Relaxed structures from a DFT study of AlCl2 adsorbed on Cu(111)

They can include metastable forms and reference structures, such as a clean host or a free molecule. Learned potentials proposed many of the starting structures, and made any amorphous part.

A slab (AlCl2Cu64), relaxed in rev-vdW-DF2 with the first 32 atoms held:
67
Lattice="10.2041 0 0 -5.102 8.837 0 0 0 22.5" pbc="T T F"
Cu 1.276 0.736 6
Cu 3.826 0.736 6
Cu 6.378 0.736 6
Cu 8.929 0.736 6
Cu 0 2.946 6
Cu 2.551 2.946 6
Cu 5.102 2.946 6
Cu 7.653 2.946 6
Cu -1.276 5.155 6
Cu 1.275 5.155 6
Cu 3.826 5.155 6
Cu 6.378 5.155 6
Cu -2.551 7.364 6
Cu 0 7.364 6
Cu 2.551 7.364 6
Cu 5.102 7.364 6
Cu 0 0 8.083
Cu 2.551 0 8.083
Cu 5.102 0 8.083
Cu 7.653 0 8.083
Cu -1.276 2.209 8.083
Cu 1.275 2.209 8.083
Cu 3.826 2.209 8.083
Cu 6.378 2.209 8.083
Cu -2.551 4.418 8.083
Cu 0 4.418 8.083
Cu 2.551 4.418 8.083
Cu 5.102 4.418 8.083
Cu -3.827 6.628 8.083
Cu -1.276 6.628 8.083
Cu 1.276 6.628 8.083
Cu 3.826 6.628 8.083
Cu -0.032 1.492 10.146
Cu 2.517 1.491 10.149
Cu 1.241 3.696 10.135
Cu 2.522 5.908 10.103
Cu -3.859 8.121 10.149
Cu 3.798 8.124 10.134
Cu 5.069 1.494 10.154
Cu 7.623 1.49 10.15
Cu -1.305 3.7 10.15
Cu 3.785 3.711 10.167
Cu 6.344 3.702 10.155
Cu -2.585 5.91 10.154
Cu -0.03 5.923 10.165
Cu 5.056 5.913 10.167
Cu -1.293 8.111 10.182
Cu 1.233 8.111 10.164
Cu 1.232 0.762 12.216
Cu 3.784 0.771 12.206
Cu 6.347 0.77 12.202
Cu 8.893 0.763 12.214
Cu -0.04 2.964 12.214
Cu 2.505 2.961 12.223
Cu 5.059 2.976 12.215
Cu 7.614 2.969 12.217
Cu 1.251 5.143 12.169
Cu -1.32 5.165 12.202
Cu 6.33 5.178 12.215
Cu -2.602 7.384 12.206
Cu 2.549 7.393 12.166
Cu 5.066 7.397 12.223
Cu 3.763 5.192 12.262
Cu -0.039 7.387 12.326
Al 1.976 6.23 14.232
Cl 0.166 7.262 14.936
Cl 3.175 5.559 15.837

A slab (AlCl2Cu64), relaxed in rev-vdW-DF2 with the first 32 atoms held:
67
Lattice="10.2041 0 0 -5.102 8.837 0 0 0 22.5" pbc="T T F"
Cu 1.276 0.736 6
Cu 3.826 0.736 6
Cu 6.378 0.736 6
Cu 8.929 0.736 6
Cu 0 2.946 6
Cu 2.551 2.946 6
Cu 5.102 2.946 6
Cu 7.653 2.946 6
Cu -1.276 5.155 6
Cu 1.275 5.155 6
Cu 3.826 5.155 6
Cu 6.378 5.155 6
Cu -2.551 7.364 6
Cu 0 7.364 6
Cu 2.551 7.364 6
Cu 5.102 7.364 6
Cu 0 0 8.083
Cu 2.551 0 8.083
Cu 5.102 0 8.083
Cu 7.653 0 8.083
Cu -1.276 2.209 8.083
Cu 1.275 2.209 8.083
Cu 3.826 2.209 8.083
Cu 6.378 2.209 8.083
Cu -2.551 4.418 8.083
Cu 0 4.418 8.083
Cu 2.551 4.418 8.083
Cu 5.102 4.418 8.083
Cu -3.827 6.628 8.083
Cu -1.276 6.628 8.083
Cu 1.276 6.628 8.083
Cu 3.826 6.628 8.083
Cu -0.035 1.496 10.149
Cu 7.62 1.497 10.145
Cu -2.582 5.897 10.126
Cu -0.033 5.899 10.123
Cu -3.857 8.119 10.143
Cu -1.307 8.132 10.143
Cu 1.242 8.121 10.143
Cu 2.531 1.481 10.181
Cu 5.058 1.483 10.179
Cu -1.31 3.717 10.17
Cu 1.243 3.699 10.155
Cu 3.795 3.699 10.154
Cu 6.344 3.699 10.154
Cu 2.517 5.912 10.156
Cu 5.071 5.91 10.156
Cu 3.794 8.123 10.153
Cu 1.217 0.756 12.202
Cu 6.357 0.76 12.206
Cu 8.887 0.765 12.217
Cu -0.045 2.977 12.213
Cu 2.509 2.977 12.209
Cu 5.066 2.976 12.213
Cu 7.615 2.975 12.216
Cu 1.239 5.176 12.226
Cu 3.787 5.177 12.216
Cu 6.334 5.173 12.224
Cu -2.619 7.356 12.17
Cu -0.007 7.361 12.164
Cu 2.516 7.388 12.215
Cu 5.057 7.386 12.215
Cu 3.788 0.753 12.317
Cu -1.317 5.208 12.261
Al -1.295 7.098 14.23
Cl 3.78 0.37 14.885
Cl -1.286 5.779 15.879

A slab (AlCl2Cu64), relaxed in rev-vdW-DF2 with the first 32 atoms held:
67
Lattice="10.2041 0 0 -5.102 8.837 0 0 0 22.5" pbc="T T F"
Cu 1.276 0.736 6
Cu 3.826 0.736 6
Cu 6.378 0.736 6
Cu 8.929 0.736 6
Cu 0 2.946 6
Cu 2.551 2.946 6
Cu 5.102 2.946 6
Cu 7.653 2.946 6
Cu -1.276 5.155 6
Cu 1.275 5.155 6
Cu 3.826 5.155 6
Cu 6.378 5.155 6
Cu -2.551 7.364 6
Cu 0 7.364 6
Cu 2.551 7.364 6
Cu 5.102 7.364 6
Cu 0 0 8.083
Cu 2.551 0 8.083
Cu 5.102 0 8.083
Cu 7.653 0 8.083
Cu -1.276 2.209 8.083
Cu 1.275 2.209 8.083
Cu 3.826 2.209 8.083
Cu 6.378 2.209 8.083
Cu -2.551 4.418 8.083
Cu 0 4.418 8.083
Cu 2.551 4.418 8.083
Cu 5.102 4.418 8.083
Cu -3.827 6.628 8.083
Cu -1.276 6.628 8.083
Cu 1.276 6.628 8.083
Cu 3.826 6.628 8.083
Cu 1.244 3.689 10.127
Cu 3.793 3.691 10.124
Cu -0.03 5.91 10.142
Cu 2.52 5.923 10.142
Cu 5.069 5.912 10.143
Cu -3.859 8.125 10.145
Cu -1.31 8.124 10.149
Cu -0.034 1.49 10.153
Cu 2.516 1.509 10.17
Cu 5.069 1.49 10.154
Cu 7.622 1.49 10.154
Cu -1.306 3.701 10.156
Cu 6.344 3.703 10.156
Cu -2.584 5.914 10.153
Cu 1.255 8.109 10.181
Cu 3.783 8.111 10.179
Cu 1.238 0.767 12.216
Cu 3.782 0.769 12.213
Cu 6.335 0.769 12.208
Cu 8.893 0.768 12.212
Cu -0.044 2.965 12.223
Cu 5.066 2.967 12.225
Cu 7.614 2.969 12.216
Cu 1.209 5.149 12.17
Cu -1.32 5.178 12.215
Cu 3.819 5.154 12.165
Cu 6.343 5.179 12.215
Cu -2.592 7.393 12.217
Cu -0.058 7.384 12.203
Cu 5.082 7.389 12.206
Cu 2.51 2.999 12.263
Cu 2.512 7.383 12.316
Al 2.529 4.935 14.23
Cl 2.507 7.042 14.89
Cl 2.538 3.609 15.874

A slab (AlCl2Cu64), relaxed in rev-vdW-DF2 with the first 32 atoms held:
67
Lattice="10.2041 0 0 -5.102 8.837 0 0 0 22.5" pbc="T T F"
Cu 1.276 0.736 6
Cu 3.826 0.736 6
Cu 6.378 0.736 6
Cu 8.929 0.736 6
Cu 0 2.946 6
Cu 2.551 2.946 6
Cu 5.102 2.946 6
Cu 7.653 2.946 6
Cu -1.276 5.155 6
Cu 1.275 5.155 6
Cu 3.826 5.155 6
Cu 6.378 5.155 6
Cu -2.551 7.364 6
Cu 0 7.364 6
Cu 2.551 7.364 6
Cu 5.102 7.364 6
Cu 0 0 8.083
Cu 2.551 0 8.083
Cu 5.102 0 8.083
Cu 7.653 0 8.083
Cu -1.276 2.209 8.083
Cu 1.275 2.209 8.083
Cu 3.826 2.209 8.083
Cu 6.378 2.209 8.083
Cu -2.551 4.418 8.083
Cu 0 4.418 8.083
Cu 2.551 4.418 8.083
Cu 5.102 4.418 8.083
Cu -3.827 6.628 8.083
Cu -1.276 6.628 8.083
Cu 1.276 6.628 8.083
Cu 3.826 6.628 8.083
Cu -0.031 1.493 10.102
Cu 2.525 1.499 10.137
Cu 7.616 1.494 10.133
Cu 2.517 5.908 10.15
Cu 5.069 1.494 10.153
Cu -1.301 3.688 10.166
Cu 1.236 3.69 10.168
Cu 3.792 3.704 10.152
Cu 6.346 3.702 10.153
Cu -2.583 5.908 10.151
Cu -0.031 5.908 10.152
Cu 5.066 5.927 10.179
Cu -3.874 8.114 10.168
Cu -1.308 8.12 10.151
Cu 1.244 8.119 10.15
Cu 3.804 8.115 10.168
Cu 1.259 0.792 12.165
Cu 3.79 0.759 12.212
Cu 6.337 0.758 12.209
Cu 8.863 0.788 12.166
Cu 2.519 2.971 12.231
Cu 5.062 2.969 12.214
Cu 7.605 2.968 12.232
Cu -1.308 5.167 12.213
Cu 1.23 5.169 12.217
Cu 3.776 5.172 12.21
Cu 6.345 5.17 12.207
Cu -2.574 7.383 12.202
Cu -0.039 7.383 12.218
Cu 2.494 7.38 12.206
Cu -0.039 2.941 12.268
Cu 5.062 7.386 12.322
Al -0.049 1.048 14.232
Cl 5.051 7.773 14.884
Cl -0.032 2.363 15.884

A slab (AlCl2Cu64), relaxed in rev-vdW-DF2 with the first 32 atoms held:
67
Lattice="10.2041 0 0 -5.102 8.837 0 0 0 22.5" pbc="T T F"
Cu 1.276 0.736 6
Cu 3.826 0.736 6
Cu 6.378 0.736 6
Cu 8.929 0.736 6
Cu 0 2.946 6
Cu 2.551 2.946 6
Cu 5.102 2.946 6
Cu 7.653 2.946 6
Cu -1.276 5.155 6
Cu 1.275 5.155 6
Cu 3.826 5.155 6
Cu 6.378 5.155 6
Cu -2.551 7.364 6
Cu 0 7.364 6
Cu 2.551 7.364 6
Cu 5.102 7.364 6
Cu 0 0 8.083
Cu 2.551 0 8.083
Cu 5.102 0 8.083
Cu 7.653 0 8.083
Cu -1.276 2.209 8.083
Cu 1.275 2.209 8.083
Cu 3.826 2.209 8.083
Cu 6.378 2.209 8.083
Cu -2.551 4.418 8.083
Cu 0 4.418 8.083
Cu 2.551 4.418 8.083
Cu 5.102 4.418 8.083
Cu -3.827 6.628 8.083
Cu -1.276 6.628 8.083
Cu 1.276 6.628 8.083
Cu 3.826 6.628 8.083
Cu 7.618 1.482 10.136
Cu 6.345 3.7 10.102
Cu 5.066 5.913 10.133
Cu -3.858 8.118 10.15
Cu -0.033 1.492 10.151
Cu 2.521 1.492 10.152
Cu 5.075 1.503 10.168
Cu -1.311 3.717 10.168
Cu 1.246 3.702 10.151
Cu 3.809 3.701 10.167
Cu -2.574 5.904 10.169
Cu -0.049 5.904 10.181
Cu 2.518 5.909 10.153
Cu -1.307 8.122 10.15
Cu 1.24 8.12 10.152
Cu 3.792 8.118 10.153
Cu 1.24 0.761 12.218
Cu 3.792 0.769 12.217
Cu 6.34 0.752 12.231
Cu 8.891 0.756 12.211
Cu 7.597 2.932 12.163
Cu -0.028 2.956 12.201
Cu 2.525 2.968 12.213
Cu 1.246 5.175 12.206
Cu 3.783 5.186 12.232
Cu 6.301 5.186 12.165
Cu -2.593 7.406 12.205
Cu -0.039 7.4 12.21
Cu 2.51 7.387 12.214
Cu 5.063 7.389 12.209
Cu 5.088 2.982 12.269
Cu -1.315 5.178 12.325
Al 6.73 3.939 14.232
Cl -1.649 5.001 14.881
Cl 5.603 3.269 15.886
